Relaxed crystal structures

BeWO4 (Pm-3n), relaxed in HSE06:
{"group": "Pm-3n", "cell": {"a": 9.425}, "sites": [["Be", "6c", 0.25, 0, 0.5], ["W", "6d", 0.25, 0.5, 0], ["O", "24k", 0, 0.3591, 0.3482]]}

ZnWO4 (P-43m), relaxed in HSE06:
{"group": "P-43m", "cell": {"a": 4.307}, "sites": [["Zn", "1a", 0, 0, 0], ["W", "1b", 0.5, 0.5, 0.5], ["O", "4e", 0.263, 0.263, 0.263]]}

MgWO4 (P-43m), relaxed in HSE06:
{"group": "P-43m", "cell": {"a": 4.328}, "sites": [["Mg", "1a", 0, 0, 0], ["W", "1b", 0.5, 0.5, 0.5], ["O", "4e", 0.2639, 0.2639, 0.2639]]}

BeWO4 (P63mc), relaxed in HSE06:
{"group": "P6_3mc", "cell": {"a": 5.516, "c": 8.99}, "sites": [["W", "2b", "1/3", "2/3", 0], ["Be", "2b", "1/3", "2/3", 0.3754], ["O", "2b", "1/3", "2/3", 0.1958], ["O", "6c", 0.5072, 0.4928, 0.9352]]}

BeWO4 (P6422), relaxed in HSE06:
{"group": "P6_422", "cell": {"a": 5.325, "c": 11.774}, "sites": [["W", "3c", 0.5, 0, 0], ["Be", "3d", 0.5, 0, 0.5], ["O", "12k", 0.4226, 0.2224, 0.0869]]}

BeWO4 (F-43m), relaxed in HSEsol:
{"group": "F-43m", "cell": {"a": 7.763}, "sites": [["Be", "4a", 0, 0, 0], ["W", "4c", 0.25, 0.25, 0.25], ["O", "16e", 0.1195, 0.1195, 0.1195]]}
